Relaxed surfaces of NaCdAs (P4/nmm)

Miller indices refer to the conventional cell with roughly a = 4.5 Å, c = 7.2 Å. A slab's termination, or an adsorbate's site, needn't be the most stable one. Unless it was free, the lattice is the bulk crystal's, which may come from another functional.

A (001) slab (4 As, 4 Cd and 4 Na atoms), relaxed in r2SCAN:
12
Lattice="4.4077 0 0 0 4.4077 0 0 0 27.2841" pbc="T T F"
Na 1.102 1.102 7.522
As 3.306 3.306 8.262
Cd 3.306 1.102 10.006
Cd 1.102 3.306 10.006
As 1.102 1.102 11.711
Na 3.306 3.306 12.587
Na 1.102 1.102 14.697
As 3.306 3.306 15.573
Cd 3.306 1.102 17.278
Cd 1.102 3.306 17.278
As 1.102 1.102 19.022
Na 3.306 3.306 19.763
